Relaxed crystal structures

Fe2GeO4 (Fd-3m), relaxed in r2SCAN+rVV10:
{"group": "Fd-3m", "origin": 2, "cell": {"a": 8.358}, "sites": [["Ge", "8a", 0.125, 0.125, 0.125], ["Fe", "16d", 0.5, 0.5, 0.5], ["O", "32e", 0.2476, 0.2476, 0.2476]]}

FeO (P42/mmc), relaxed in r2SCAN+rVV10:
{"group": "P4_2/mmc", "cell": {"a": 2.926, "c": 5.3}, "sites": [["Fe", "2c", 0, 0.5, 0], ["O", "2e", 0, 0, 0.25]]}

FeVO4 (I41md), relaxed in r2SCAN+rVV10:
{"group": "I4_1md", "cell": {"a": 6.386, "c": 5.802}, "sites": [["Fe", "4a", 0, 0, 0], ["V", "4a", 0, 0, 0.5093], ["O", "8b", 0, 0.303, 0.9806], ["O", "8b", 0, 0.3029, 0.5141]]}

CaFeO(AsO4) (C2/c), relaxed in r2SCAN+rVV10:
{"group": "C2/c", "cell": {"a": 6.687, "b": 8.95, "c": 6.896, "beta": 112.18}, "sites": [["Ca", "4e", 0, 0.1758, 0.25], ["Fe", "4b", 0.5, 0, 0.5], ["As", "4e", 0, 0.1758, 0.75], ["O", "4e", 0.5, 0.0719, 0.75], ["O", "8f", 0.1755, 0.0616, 0.9306], ["O", "8f", 0.3851, 0.2173, 0.3823]]}
